Relaxed surfaces of NbSe2 (P-6m2)

Miller indices refer to the conventional cell with roughly a = 3.4 Å, c = 25.2 Å. A slab's termination, or an adsorbate's site, needn't be the most stable one. Unless it was free, the lattice is the bulk crystal's, which may come from another functional.

A (0001) slab (4 Nb and 8 Se atoms, net moment 3.6 μB), relaxed in r2SCAN with the first 6 atoms held:
12
Lattice="3.4741 0 0 -1.7371 3.0087 0 0 0 37.3782" pbc="T T F"
Se 1.737 1.003 13.847
Nb 0 0 15.516
Se 1.737 1.003 17.175
Se 0 2.006 20.255
Nb 0 0 21.917
Se 0 2.006 23.58
Se 0 0 7.144
Nb 0 2.006 8.818
Se 0 0 10.486
Se 1.737 1.003 26.931
Nb 0 0 28.597
Se 1.737 1.003 30.272

A (0001) slab (4 Nb and 8 Se atoms, net moment 3.6 μB), relaxed in r2SCAN with the first 6 atoms held:
12
Lattice="3.4741 0 0 -1.7371 3.0087 0 0 0 37.3782" pbc="T T F"
Se 0 0 5.894
Nb 0 2.006 7.568
Se 0 0 9.236
Se 1.737 1.003 12.597
Nb 0 0 14.266
Se 1.737 1.003 15.925
Se 0 2.006 19.265
Nb 0 0 20.935
Se 0 2.006 22.605
Se 1.737 1.003 25.946
Nb 0 0 27.613
Se 1.737 1.003 29.288

A (0001) slab with H added as an adsorbate (1 H, 12 Nb and 24 Se atoms, net moment 9.3 μB), relaxed in r2SCAN with the first 18 atoms held:
37
Lattice="0 6.0173 0 -5.2112 3.0087 0 0 0 37.3782" pbc="T T F"
Se 0 0 5.894
Se -1.737 3.009 5.894
Se -3.474 6.017 5.894
Nb -3.474 2.006 7.568
Nb 0 2.006 7.568
Nb -1.737 5.014 7.568
Se 0 0 9.236
Se -1.737 3.009 9.236
Se -3.474 6.017 9.236
Se -1.737 1.003 12.597
Se -3.474 4.012 12.597
Se 0 4.012 12.597
Nb 0 0 14.266
Nb -1.737 3.009 14.266
Nb -3.474 6.017 14.266
Se -1.737 1.003 15.925
Se -3.474 4.012 15.925
Se 0 4.012 15.925
Se -3.474 2.006 19.229
Se 0 2.006 19.229
Se -1.738 5.014 19.229
Nb -1.736 3.008 20.897
Nb -3.474 6.018 20.897
Nb -0.001 6.017 20.897
Se -3.474 2.008 22.567
Se -5.209 5.013 22.567
Se -1.739 5.013 22.567
Se -1.737 1.003 25.768
Se 0 4.012 25.768
Se -3.474 4.012 25.916
Nb -1.649 2.958 27.451
Nb -0.088 5.966 27.451
Nb -3.474 6.119 27.451
Se -3.474 4.012 28.985
Se -1.737 1.003 29.16
Se 0 4.012 29.16
H -3.474 4.012 30.461

A (0001) slab with H added as an adsorbate (1 H, 12 Nb and 24 Se atoms, net moment 9.4 μB), relaxed in r2SCAN with the first 18 atoms held:
37
Lattice="0 6.0173 0 -5.2112 3.0087 0 0 0 37.3782" pbc="T T F"
Se -1.737 1.003 5.856
Se -3.474 4.012 5.856
Se 0 4.012 5.856
Nb 0 0 7.531
Nb -1.737 3.009 7.531
Nb -3.474 6.017 7.531
Se -1.737 1.003 9.198
Se -3.474 4.012 9.198
Se 0 4.012 9.198
Se -3.474 2.006 12.548
Se 0 2.006 12.548
Se -1.737 5.014 12.548
Nb 0 0 14.211
Nb -1.737 3.009 14.211
Nb -3.474 6.017 14.211
Se -3.474 2.006 15.874
Se 0 2.006 15.874
Se -1.737 5.014 15.874
Se -1.738 1.003 19.197
Se -3.473 4.012 19.197
Se 0 4.011 19.197
Nb 0 0 20.861
Nb -1.737 3.009 20.864
Nb -3.474 6.017 20.864
Se -1.735 1.002 22.536
Se -3.476 4.011 22.536
Se 0 4.014 22.536
Se -1.737 3.009 25.781
Se -3.474 6.017 25.781
Se 0 0 25.929
Nb -3.386 1.955 27.466
Nb 0 2.107 27.466
Nb -1.825 4.964 27.466
Se 0 0 29
Se -1.737 3.009 29.174
Se -3.474 6.017 29.174
H 0 0 30.476

A (0001) slab with H added as an adsorbate (1 H, 12 Nb and 24 Se atoms, net moment 9.3 μB), relaxed in r2SCAN with the first 18 atoms held:
37
Lattice="0 6.0173 0 -5.2112 3.0087 0 0 0 37.3782" pbc="T T F"
Se 0 0 5.894
Se -1.737 3.009 5.894
Se -3.474 6.017 5.894
Nb -3.474 2.006 7.568
Nb 0 2.006 7.568
Nb -1.737 5.014 7.568
Se 0 0 9.236
Se -1.737 3.009 9.236
Se -3.474 6.017 9.236
Se -1.737 1.003 12.597
Se -3.474 4.012 12.597
Se 0 4.012 12.597
Nb 0 0 14.266
Nb -1.737 3.009 14.266
Nb -3.474 6.017 14.266
Se -1.737 1.003 15.925
Se -3.474 4.012 15.925
Se 0 4.012 15.925
Se -0.015 1.998 19.277
Se -1.752 5.006 19.277
Se -3.489 8.014 19.277
Nb -1.752 3 20.947
Nb -3.489 6.009 20.947
Nb -0.015 6.009 20.947
Se -0.015 1.997 22.616
Se -1.753 5.005 22.616
Se -3.489 8.015 22.616
Se -3.505 3.994 25.927
Se -0.031 4.01 25.907
Se -1.754 6.994 25.907
Nb -1.759 2.976 27.557
Nb -3.514 6.015 27.557
Nb -0.022 6.004 27.582
Se -0.027 3.962 29.244
Se -1.794 7.021 29.244
Se -3.366 4.074 29.329
H -4.78 3.257 29.438

A (0001) slab with H added as an adsorbate (1 H, 12 Nb and 24 Se atoms, net moment 9.3 μB), relaxed in r2SCAN with the first 18 atoms held:
37
Lattice="0 6.0173 0 -5.2112 3.0087 0 0 0 37.3782" pbc="T T F"
Se -1.737 1.003 5.856
Se -3.474 4.012 5.856
Se 0 4.012 5.856
Nb 0 0 7.531
Nb -1.737 3.009 7.531
Nb -3.474 6.017 7.531
Se -1.737 1.003 9.198
Se -3.474 4.012 9.198
Se 0 4.012 9.198
Se -3.474 2.006 12.548
Se 0 2.006 12.548
Se -1.737 5.014 12.548
Nb 0 0 14.211
Nb -1.737 3.009 14.211
Nb -3.474 6.017 14.211
Se -3.474 2.006 15.874
Se 0 2.006 15.874
Se -1.737 5.014 15.874
Se -1.737 1.003 19.2
Se -3.474 4.012 19.199
Se 0 4.012 19.199
Nb 0 0 20.866
Nb -1.737 3.009 20.866
Nb -3.474 6.017 20.866
Se -1.737 1.003 22.54
Se -3.474 4.012 22.538
Se 0 4.012 22.538
Se -5.162 2.98 25.912
Se -1.737 3.065 25.912
Se -3.523 5.989 25.912
H -1.737 1.003 27.597
Nb -3.423 1.977 27.593
Nb -0.051 1.977 27.593
Nb -1.737 5.073 27.593
Se -5.162 2.98 29.28
Se -1.737 3.066 29.28
Se -3.523 5.989 29.28

A (0001) slab with N added as an adsorbate (1 N, 12 Nb and 24 Se atoms, net moment 7.9 μB), relaxed in r2SCAN with the first 18 atoms held:
37
Lattice="0 6.0173 0 -5.2112 3.0087 0 0 0 37.3782" pbc="T T F"
Se -1.737 1.003 5.856
Se -3.474 4.012 5.856
Se 0 4.012 5.856
Nb 0 0 7.531
Nb -1.737 3.009 7.531
Nb -3.474 6.017 7.531
Se -1.737 1.003 9.198
Se -3.474 4.012 9.198
Se 0 4.012 9.198
Se -3.474 2.006 12.548
Se 0 2.006 12.548
Se -1.737 5.014 12.548
Nb 0 0 14.211
Nb -1.737 3.009 14.211
Nb -3.474 6.017 14.211
Se -3.474 2.006 15.874
Se 0 2.006 15.874
Se -1.737 5.014 15.874
Se -1.73 0.999 19.194
Se -3.467 4.007 19.194
Se -5.204 7.016 19.194
Nb -5.204 3.004 20.859
Nb -1.73 3.004 20.859
Nb -3.467 6.013 20.859
Se -1.729 0.998 22.533
Se -3.467 4.008 22.533
Se -5.204 7.016 22.533
Se -0.004 0.002 25.953
Se -1.697 3.01 25.953
Se -3.455 5.982 25.953
Nb -3.456 1.995 27.567
Nb -5.192 5.004 27.632
Nb -1.719 5.003 27.632
Se -0.048 0.028 29.384
Se -1.652 3.035 29.387
Se -3.454 5.931 29.387
N -3.452 1.993 29.64

A (0001) slab with N added as an adsorbate (1 N, 12 Nb and 24 Se atoms, net moment 7.9 μB), relaxed in r2SCAN with the first 18 atoms held:
37
Lattice="0 6.0173 0 -5.2112 3.0087 0 0 0 37.3782" pbc="T T F"
Se 0 0 5.894
Se -1.737 3.009 5.894
Se -3.474 6.017 5.894
Nb -3.474 2.006 7.568
Nb 0 2.006 7.568
Nb -1.737 5.014 7.568
Se 0 0 9.236
Se -1.737 3.009 9.236
Se -3.474 6.017 9.236
Se -1.737 1.003 12.597
Se -3.474 4.012 12.597
Se 0 4.012 12.597
Nb 0 0 14.266
Nb -1.737 3.009 14.266
Nb -3.474 6.017 14.266
Se -1.737 1.003 15.925
Se -3.474 4.012 15.925
Se 0 4.012 15.925
Se -3.439 2.026 19.247
Se -5.176 5.035 19.247
Se -1.701 5.034 19.247
Nb -5.175 3.03 20.913
Nb -1.702 3.029 20.915
Nb -3.438 6.038 20.913
Se -3.439 2.026 22.586
Se -5.175 5.035 22.586
Se -1.701 5.035 22.586
Se -1.683 1.009 25.977
Se -3.442 4.056 25.977
Se -5.136 7.064 25.976
Nb -1.683 3.04 27.59
Nb -5.157 3.039 27.655
Nb -3.42 6.049 27.655
Se -3.486 4.083 29.408
Se -1.681 6.974 29.408
Se -5.092 7.089 29.414
N -1.678 3.043 29.664

A (0001) slab with N added as an adsorbate (1 N, 12 Nb and 24 Se atoms, net moment 7.9 μB), relaxed in r2SCAN with the first 18 atoms held:
37
Lattice="0 6.0173 0 -5.2112 3.0087 0 0 0 37.3782" pbc="T T F"
Se -1.737 1.003 5.856
Se -3.474 4.012 5.856
Se 0 4.012 5.856
Nb 0 0 7.531
Nb -1.737 3.009 7.531
Nb -3.474 6.017 7.531
Se -1.737 1.003 9.198
Se -3.474 4.012 9.198
Se 0 4.012 9.198
Se -3.474 2.006 12.548
Se 0 2.006 12.548
Se -1.737 5.014 12.548
Nb 0 0 14.211
Nb -1.737 3.009 14.211
Nb -3.474 6.017 14.211
Se -3.474 2.006 15.874
Se 0 2.006 15.874
Se -1.737 5.014 15.874
Se -1.737 1.003 19.199
Se -3.474 4.012 19.199
Se 0 4.012 19.199
Nb -0.001 0 20.864
Nb -1.737 3.008 20.864
Nb -3.473 6.018 20.864
Se -1.737 1.003 22.54
Se -3.474 4.012 22.535
Se 0 4.012 22.535
Se -5.066 2.925 25.887
Se -1.737 3.176 25.887
Se -3.619 5.933 25.887
N -1.737 1.003 27.564
Nb -3.473 2.005 27.622
Nb -0.001 2.005 27.622
Nb -1.737 5.016 27.622
Se -5.091 2.939 29.364
Se -1.737 3.148 29.364
Se -3.594 5.948 29.364

A (0001) slab (4 Nb and 8 Se atoms, net moment 1.2 μB), relaxed in RPBE with the first 8 atoms held:
12
Lattice="3.4741 0 0 -1.7371 3.0087 0 0 0 37.462" pbc="T T F"
Se 0 2.006 10.745
Se 1.737 1.003 13.786
Nb 0 0 15.457
Se 1.737 1.003 17.14
Se 0 0 20.25
Nb 0 2.006 21.929
Se 0 0 23.608
Se 1.737 1.003 26.719
Se 0 2.006 7.359
Nb 0 0 9.06
Nb 0 0 28.409
Se 1.737 1.003 30.105

A (0001) slab (4 Nb and 8 Se atoms, net moment 1.3 μB), relaxed in RPBE with the first 9 atoms held:
12
Lattice="3.4741 0 0 -1.7371 3.0087 0 0 0 37.462" pbc="T T F"
Se 0 2.006 6.109
Nb 0 0 7.81
Se 0 2.006 9.496
Se 1.737 1.003 12.536
Nb 0 0 14.207
Se 1.737 1.003 15.89
Se 0 0 19
Nb 0 2.006 20.679
Se 0 0 22.358
Se 1.737 1.003 27.51
Nb 0 0 29.202
Se 1.737 1.003 30.894

A (0001) slab with C added as an adsorbate (1 C, 12 Nb and 24 Se atoms, net moment 3.1 μB), relaxed in RPBE with the first 27 atoms held:
37
Lattice="0 6.0173 0 -5.2112 3.0087 0 0 0 37.462" pbc="T T F"
Se -3.474 2.006 6.109
Se 0 2.006 6.109
Se -1.737 5.014 6.109
Nb 0 0 7.81
Nb -1.737 3.009 7.81
Nb -3.474 6.017 7.81
Se -3.474 2.006 9.496
Se 0 2.006 9.496
Se -1.737 5.014 9.496
Se -1.737 1.003 12.536
Se -3.474 4.012 12.536
Se 0 4.012 12.536
Nb 0 0 14.207
Nb -1.737 3.009 14.207
Nb -3.474 6.017 14.207
Se -1.737 1.003 15.89
Se -3.474 4.012 15.89
Se 0 4.012 15.89
Se 0 0 19
Se -1.737 3.009 19
Se -3.474 6.017 19
Nb -3.474 2.006 20.679
Nb 0 2.006 20.679
Nb -1.737 5.014 20.679
Se 0 0 22.358
Se -1.737 3.009 22.358
Se -3.474 6.017 22.358
Se -1.776 1.026 27.467
Se -3.435 4.034 27.467
Se 0 3.966 27.467
Nb 0 0 29.058
Nb -1.737 3.009 29.2
Nb -3.474 6.017 29.2
Se -1.726 0.996 30.994
Se -3.485 4.005 30.994
Se 0 4.025 30.994
C 0 0 31.183

A (0001) slab with C added as an adsorbate (1 C, 12 Nb and 24 Se atoms, net moment 4.1 μB), relaxed in RPBE with the first 27 atoms held:
37
Lattice="0 6.0173 0 -5.2112 3.0087 0 0 0 37.462" pbc="T T F"
Se -1.737 1.003 6.107
Se -3.474 4.012 6.107
Se 0 4.012 6.107
Nb 0 0 7.803
Nb -1.737 3.009 7.803
Nb -3.474 6.017 7.803
Se -1.737 1.003 9.493
Se -3.474 4.012 9.493
Se 0 4.012 9.493
Se 0 0 12.604
Se -1.737 3.009 12.604
Se -3.474 6.017 12.604
Nb -3.474 2.006 14.283
Nb 0 2.006 14.283
Nb -1.737 5.014 14.283
Se 0 0 15.962
Se -1.737 3.009 15.962
Se -3.474 6.017 15.962
Se -1.737 1.003 19.072
Se -3.474 4.012 19.072
Se 0 4.012 19.072
Nb 0 0 20.755
Nb -1.737 3.009 20.755
Nb -3.474 6.017 20.755
Se -1.737 1.003 22.426
Se -3.474 4.012 22.426
Se 0 4.012 22.426
Se -3.435 1.983 27.692
Se 0 2.051 27.692
Se -1.776 4.992 27.692
Nb 0 0 29.283
Nb -1.737 3.009 29.425
Nb -3.474 6.017 29.425
Se -3.485 2.012 31.219
Se 0 1.993 31.219
Se -1.726 5.021 31.219
C 0 0 31.408

A (0001) slab with C added as an adsorbate (1 C, 12 Nb and 24 Se atoms, net moment 3 μB), relaxed in RPBE with the first 27 atoms held:
37
Lattice="0 6.0173 0 -5.2112 3.0087 0 0 0 37.462" pbc="T T F"
Se -3.474 2.006 6.109
Se 0 2.006 6.109
Se -1.737 5.014 6.109
Nb 0 0 7.81
Nb -1.737 3.009 7.81
Nb -3.474 6.017 7.81
Se -3.474 2.006 9.496
Se 0 2.006 9.496
Se -1.737 5.014 9.496
Se -1.737 1.003 12.536
Se -3.474 4.012 12.536
Se 0 4.012 12.536
Nb 0 0 14.207
Nb -1.737 3.009 14.207
Nb -3.474 6.017 14.207
Se -1.737 1.003 15.89
Se -3.474 4.012 15.89
Se 0 4.012 15.89
Se 0 0 19
Se -1.737 3.009 19
Se -3.474 6.017 19
Nb -3.474 2.006 20.679
Nb 0 2.006 20.679
Nb -1.737 5.014 20.679
Se 0 0 22.358
Se -1.737 3.009 22.358
Se -3.474 6.017 22.358
Se -1.69 0.976 27.487
Se -0.047 3.984 27.487
Se -3.474 4.066 27.487
Nb -0.097 0.056 29.254
C -3.474 2.006 29.251
Nb -1.64 3.064 29.254
Nb -3.474 5.906 29.254
Se -1.689 0.975 31.025
Se -0.048 3.984 31.025
Se -3.474 4.067 31.025

A (0001) slab (12 Nb and 24 Se atoms, net moment 2.5 μB), relaxed in RPBE with the first 27 atoms held:
36
Lattice="0 6.0173 0 -5.2112 3.0087 0 0 0 37.462" pbc="T T F"
Se -1.737 1.003 6.107
Se -3.474 4.012 6.107
Se 0 4.012 6.107
Nb 0 0 7.803
Nb -1.737 3.009 7.803
Nb -3.474 6.017 7.803
Se -1.737 1.003 9.493
Se -3.474 4.012 9.493
Se 0 4.012 9.493
Se 0 0 12.604
Se -1.737 3.009 12.604
Se -3.474 6.017 12.604
Nb -3.474 2.006 14.283
Nb 0 2.006 14.283
Nb -1.737 5.014 14.283
Se 0 0 15.962
Se -1.737 3.009 15.962
Se -3.474 6.017 15.962
Se -1.737 1.003 19.072
Se -3.474 4.012 19.072
Se 0 4.012 19.072
Nb 0 0 20.755
Nb -1.737 3.009 20.755
Nb -3.474 6.017 20.755
Se -1.737 1.003 22.426
Se -3.474 4.012 22.426
Se 0 4.012 22.426
Se -3.475 2.006 27.692
Se 0 2.005 27.692
Se -1.737 5.015 27.692
Nb 0 0 29.384
Nb -1.737 3.009 29.386
Nb -3.474 6.017 29.386
Se -3.474 2.006 31.079
Se 0 2.006 31.079
Se -1.737 5.014 31.079

A (0001) slab with H added as an adsorbate (1 H, 12 Nb and 24 Se atoms, net moment 4.1 μB), relaxed in RPBE with the first 27 atoms held:
37
Lattice="0 6.0173 0 -5.2112 3.0087 0 0 0 37.462" pbc="T T F"
Se -1.737 1.003 6.107
Se -3.474 4.012 6.107
Se 0 4.012 6.107
Nb 0 0 7.803
Nb -1.737 3.009 7.803
Nb -3.474 6.017 7.803
Se -1.737 1.003 9.493
Se -3.474 4.012 9.493
Se 0 4.012 9.493
Se 0 0 12.604
Se -1.737 3.009 12.604
Se -3.474 6.017 12.604
Nb -3.474 2.006 14.283
Nb 0 2.006 14.283
Nb -1.737 5.014 14.283
Se 0 0 15.962
Se -1.737 3.009 15.962
Se -3.474 6.017 15.962
Se -1.737 1.003 19.072
Se -3.474 4.012 19.072
Se 0 4.012 19.072
Nb 0 0 20.755
Nb -1.737 3.009 20.755
Nb -3.474 6.017 20.755
Se -1.737 1.003 22.426
Se -3.474 4.012 22.426
Se 0 4.012 22.426
Se -3.488 2.036 27.579
Se 0 2.027 27.594
Se -1.723 5.044 27.579
Nb 0 0.034 29.291
Nb -1.756 3.027 29.258
Nb -3.456 6.035 29.258
Se -3.438 2.008 30.971
Se 0 2.192 31.05
Se -1.773 5.017 30.971
H 0 0.523 31.161

A (0001) slab with H added as an adsorbate (1 H, 12 Nb and 24 Se atoms, net moment 3.1 μB), relaxed in RPBE with the first 27 atoms held:
37
Lattice="0 6.0173 0 -5.2112 3.0087 0 0 0 37.462" pbc="T T F"
Se -3.474 2.006 6.109
Se 0 2.006 6.109
Se -1.737 5.014 6.109
Nb 0 0 7.81
Nb -1.737 3.009 7.81
Nb -3.474 6.017 7.81
Se -3.474 2.006 9.496
Se 0 2.006 9.496
Se -1.737 5.014 9.496
Se -1.737 1.003 12.536
Se -3.474 4.012 12.536
Se 0 4.012 12.536
Nb 0 0 14.207
Nb -1.737 3.009 14.207
Nb -3.474 6.017 14.207
Se -1.737 1.003 15.89
Se -3.474 4.012 15.89
Se 0 4.012 15.89
Se 0 0 19
Se -1.737 3.009 19
Se -3.474 6.017 19
Nb -3.474 2.006 20.679
Nb 0 2.006 20.679
Nb -1.737 5.014 20.679
Se 0 0 22.358
Se -1.737 3.009 22.358
Se -3.474 6.017 22.358
Se -1.764 1.05 27.453
Se -3.516 4.067 27.466
Se -0.042 4.084 27.454
Nb -1.774 3.047 29.131
Nb -3.528 6.086 29.131
Nb -0.03 0.063 29.166
Se -1.815 1.079 30.844
Se -0.042 4.025 30.843
Se -3.376 4.148 30.922
H -4.822 3.308 31.027

A (0001) slab with H added as an adsorbate (1 H, 12 Nb and 24 Se atoms, net moment 3.1 μB), relaxed in RPBE with the first 27 atoms held:
37
Lattice="0 6.0173 0 -5.2112 3.0087 0 0 0 37.462" pbc="T T F"
Se -3.474 2.006 6.109
Se 0 2.006 6.109
Se -1.737 5.014 6.109
Nb 0 0 7.81
Nb -1.737 3.009 7.81
Nb -3.474 6.017 7.81
Se -3.474 2.006 9.496
Se 0 2.006 9.496
Se -1.737 5.014 9.496
Se -1.737 1.003 12.536
Se -3.474 4.012 12.536
Se 0 4.012 12.536
Nb 0 0 14.207
Nb -1.737 3.009 14.207
Nb -3.474 6.017 14.207
Se -1.737 1.003 15.89
Se -3.474 4.012 15.89
Se 0 4.012 15.89
Se 0 0 19
Se -1.737 3.009 19
Se -3.474 6.017 19
Nb -3.474 2.006 20.679
Nb 0 2.006 20.679
Nb -1.737 5.014 20.679
Se 0 0 22.358
Se -1.737 3.009 22.358
Se -3.474 6.017 22.358
Se -1.69 0.976 27.476
Se -0.047 3.984 27.476
Se -3.474 4.066 27.476
H -3.474 2.006 29.182
Nb -5.155 2.976 29.184
Nb -1.793 2.976 29.184
Nb -3.474 6.082 29.184
Se -1.69 0.976 30.893
Se -0.047 3.984 30.893
Se -3.474 4.066 30.893

A (0001) slab with OH added as an adsorbate (1 H, 12 Nb, 1 O and 24 Se atoms, net moment 4.1 μB), relaxed in RPBE with the first 27 atoms held:
38
Lattice="0 6.0173 0 -5.2112 3.0087 0 0 0 37.462" pbc="T T F"
Se -1.737 1.003 6.107
Se -3.474 4.012 6.107
Se 0 4.012 6.107
Nb 0 0 7.803
Nb -1.737 3.009 7.803
Nb -3.474 6.017 7.803
Se -1.737 1.003 9.493
Se -3.474 4.012 9.493
Se 0 4.012 9.493
Se 0 0 12.604
Se -1.737 3.009 12.604
Se -3.474 6.017 12.604
Nb -3.474 2.006 14.283
Nb 0 2.006 14.283
Nb -1.737 5.014 14.283
Se 0 0 15.962
Se -1.737 3.009 15.962
Se -3.474 6.017 15.962
Se -1.737 1.003 19.072
Se -3.474 4.012 19.072
Se 0 4.012 19.072
Nb 0 0 20.755
Nb -1.737 3.009 20.755
Nb -3.474 6.017 20.755
Se -1.737 1.003 22.426
Se -3.474 4.012 22.426
Se 0 4.012 22.426
Se -5.148 4.976 27.326
Se -1.676 4.978 27.326
Se -3.41 7.981 27.525
Nb -1.562 3.035 29.052
Nb -3.413 5.849 29.059
Nb -0.046 6.04 29.051
Se -3.403 7.978 30.524
Se -5.149 4.971 30.794
Se -1.671 4.974 30.795
O -3.395 7.902 32.375
H -3.12 2.778 32.662

A (0001) slab with OH added as an adsorbate (1 H, 12 Nb, 1 O and 24 Se atoms, net moment 3.1 μB), relaxed in RPBE with the first 27 atoms held:
38
Lattice="0 6.0173 0 -5.2112 3.0087 0 0 0 37.462" pbc="T T F"
Se -3.474 2.006 6.109
Se 0 2.006 6.109
Se -1.737 5.014 6.109
Nb 0 0 7.81
Nb -1.737 3.009 7.81
Nb -3.474 6.017 7.81
Se -3.474 2.006 9.496
Se 0 2.006 9.496
Se -1.737 5.014 9.496
Se -1.737 1.003 12.536
Se -3.474 4.012 12.536
Se 0 4.012 12.536
Nb 0 0 14.207
Nb -1.737 3.009 14.207
Nb -3.474 6.017 14.207
Se -1.737 1.003 15.89
Se -3.474 4.012 15.89
Se 0 4.012 15.89
Se 0 0 19
Se -1.737 3.009 19
Se -3.474 6.017 19
Nb -3.474 2.006 20.679
Nb 0 2.006 20.679
Nb -1.737 5.014 20.679
Se 0 0 22.358
Se -1.737 3.009 22.358
Se -3.474 6.017 22.358
Se -1.663 0.96 27.424
Se -0.074 3.969 27.424
Se -3.474 4.096 27.424
Nb -0.111 0.064 29.206
Nb -1.626 3.073 29.206
Nb -3.474 5.889 29.206
O -3.474 2.006 29.346
H -3.474 2.006 30.341
Se -1.594 0.92 31.045
Se -0.143 3.929 31.045
Se -3.474 4.177 31.045

A (0001) slab with O added as an adsorbate (12 Nb, 1 O and 24 Se atoms, net moment 4.1 μB), relaxed in RPBE with the first 27 atoms held:
37
Lattice="0 6.0173 0 -5.2112 3.0087 0 0 0 37.462" pbc="T T F"
Se -1.737 1.003 6.107
Se -3.474 4.012 6.107
Se 0 4.012 6.107
Nb 0 0 7.803
Nb -1.737 3.009 7.803
Nb -3.474 6.017 7.803
Se -1.737 1.003 9.493
Se -3.474 4.012 9.493
Se 0 4.012 9.493
Se 0 0 12.604
Se -1.737 3.009 12.604
Se -3.474 6.017 12.604
Nb -3.474 2.006 14.283
Nb 0 2.006 14.283
Nb -1.737 5.014 14.283
Se 0 0 15.962
Se -1.737 3.009 15.962
Se -3.474 6.017 15.962
Se -1.737 1.003 19.072
Se -3.474 4.012 19.072
Se 0 4.012 19.072
Nb 0 0 20.755
Nb -1.737 3.009 20.755
Nb -3.474 6.017 20.755
Se -1.737 1.003 22.426
Se -3.474 4.012 22.426
Se 0 4.012 22.426
Se -0.124 1.941 27.526
Se -3.592 7.948 27.526
Se -1.729 5.019 27.577
Nb -1.935 3.001 29.157
Nb -3.58 5.85 29.157
Nb -5.146 3.046 29.336
Se -0.205 2.148 30.896
Se -3.454 7.775 30.896
O -0.964 5.461 30.966
Se -2.517 4.564 31.17

A (0001) slab with O added as an adsorbate (12 Nb, 1 O and 24 Se atoms, net moment 3.1 μB), relaxed in RPBE with the first 27 atoms held:
37
Lattice="0 6.0173 0 -5.2112 3.0087 0 0 0 37.462" pbc="T T F"
Se -3.474 2.006 6.109
Se 0 2.006 6.109
Se -1.737 5.014 6.109
Nb 0 0 7.81
Nb -1.737 3.009 7.81
Nb -3.474 6.017 7.81
Se -3.474 2.006 9.496
Se 0 2.006 9.496
Se -1.737 5.014 9.496
Se -1.737 1.003 12.536
Se -3.474 4.012 12.536
Se 0 4.012 12.536
Nb 0 0 14.207
Nb -1.737 3.009 14.207
Nb -3.474 6.017 14.207
Se -1.737 1.003 15.89
Se -3.474 4.012 15.89
Se 0 4.012 15.89
Se 0 0 19
Se -1.737 3.009 19
Se -3.474 6.017 19
Nb -3.474 2.006 20.679
Nb 0 2.006 20.679
Nb -1.737 5.014 20.679
Se 0 0 22.358
Se -1.737 3.009 22.358
Se -3.474 6.017 22.358
Se -1.537 0.888 27.471
Se -0.2 3.896 27.471
Se -3.474 4.242 27.471
O -3.474 2.006 29.084
Nb -0.011 0.006 29.246
Nb -1.726 3.015 29.246
Nb -3.474 6.005 29.246
Se -1.614 0.932 31.027
Se -0.123 3.941 31.027
Se -3.474 4.153 31.027

A (0001) slab with CO added as an adsorbate (1 C, 12 Nb, 1 O and 24 Se atoms, net moment 4.1 μB), relaxed in RPBE with the first 27 atoms held:
38
Lattice="0 6.0173 0 -5.2112 3.0087 0 0 0 37.462" pbc="T T F"
Se -1.737 1.003 6.107
Se -3.474 4.012 6.107
Se 0 4.012 6.107
Nb 0 0 7.803
Nb -1.737 3.009 7.803
Nb -3.474 6.017 7.803
Se -1.737 1.003 9.493
Se -3.474 4.012 9.493
Se 0 4.012 9.493
Se 0 0 12.604
Se -1.737 3.009 12.604
Se -3.474 6.017 12.604
Nb -3.474 2.006 14.283
Nb 0 2.006 14.283
Nb -1.737 5.014 14.283
Se 0 0 15.962
Se -1.737 3.009 15.962
Se -3.474 6.017 15.962
Se -1.737 1.003 19.072
Se -3.474 4.012 19.072
Se 0 4.012 19.072
Nb 0 0 20.755
Nb -1.737 3.009 20.755
Nb -3.474 6.017 20.755
Se -1.737 1.003 22.426
Se -3.474 4.012 22.426
Se 0 4.012 22.426
Se -0.076 2.048 27.478
Se -1.813 5.056 27.477
Se -3.55 8.065 27.478
Nb -1.813 3.051 29.167
Nb -3.55 6.059 29.167
Nb -0.076 6.059 29.167
Se -0.076 2.048 30.858
Se -1.813 5.056 30.858
Se -3.55 8.065 30.858
O -3.322 4.189 34.959
C -4.274 3.66 35.295

A (0001) slab (12 Nb and 24 Se atoms, net moment 4.8 μB), relaxed in RPBE with the first 27 atoms held:
36
Lattice="0 6.0173 0 -5.2112 3.0087 0 0 0 37.462" pbc="T T F"
Se -3.474 2.006 6.109
Se 0 2.006 6.109
Se -1.737 5.014 6.109
Nb 0 0 7.81
Nb -1.737 3.009 7.81
Nb -3.474 6.017 7.81
Se -3.474 2.006 9.496
Se 0 2.006 9.496
Se -1.737 5.014 9.496
Se -1.737 1.003 12.536
Se -3.474 4.012 12.536
Se 0 4.012 12.536
Nb 0 0 14.207
Nb -1.737 3.009 14.207
Nb -3.474 6.017 14.207
Se -1.737 1.003 15.89
Se -3.474 4.012 15.89
Se 0 4.012 15.89
Se 0 0 19
Se -1.737 3.009 19
Se -3.474 6.017 19
Nb -3.474 2.006 20.679
Nb 0 2.006 20.679
Nb -1.737 5.014 20.679
Se 0 0 22.358
Se -1.737 3.009 22.358
Se -3.474 6.017 22.358
Se -3.461 3.987 27.464
Se -5.198 6.996 27.464
Se -1.724 6.995 27.464
Nb -1.724 2.984 29.157
Nb -3.461 5.993 29.157
Nb -5.198 9.001 29.157
Se -3.461 3.987 30.85
Se -5.198 6.995 30.85
Se -1.724 6.996 30.851

A (0001) slab with N added as an adsorbate (1 N, 12 Nb and 24 Se atoms, net moment 3 μB), relaxed in RPBE with the first 27 atoms held:
37
Lattice="0 6.0173 0 -5.2112 3.0087 0 0 0 37.462" pbc="T T F"
Se -3.474 2.006 6.109
Se 0 2.006 6.109
Se -1.737 5.014 6.109
Nb 0 0 7.81
Nb -1.737 3.009 7.81
Nb -3.474 6.017 7.81
Se -3.474 2.006 9.496
Se 0 2.006 9.496
Se -1.737 5.014 9.496
Se -1.737 1.003 12.536
Se -3.474 4.012 12.536
Se 0 4.012 12.536
Nb 0 0 14.207
Nb -1.737 3.009 14.207
Nb -3.474 6.017 14.207
Se -1.737 1.003 15.89
Se -3.474 4.012 15.89
Se 0 4.012 15.89
Se 0 0 19
Se -1.737 3.009 19
Se -3.474 6.017 19
Nb -3.474 2.006 20.679
Nb 0 2.006 20.679
Nb -1.737 5.014 20.679
Se 0 0 22.358
Se -1.737 3.009 22.358
Se -3.474 6.017 22.358
Se -1.72 1.013 27.444
Se -3.474 3.992 27.444
Se -0.017 4.021 27.444
Nb 0 0 29.146
Nb -1.737 3.009 29.146
Nb -3.474 6.017 29.101
Se -1.659 1.048 30.927
Se -3.474 3.922 30.927
Se -0.078 4.057 30.927
N -3.474 6.017 31.206
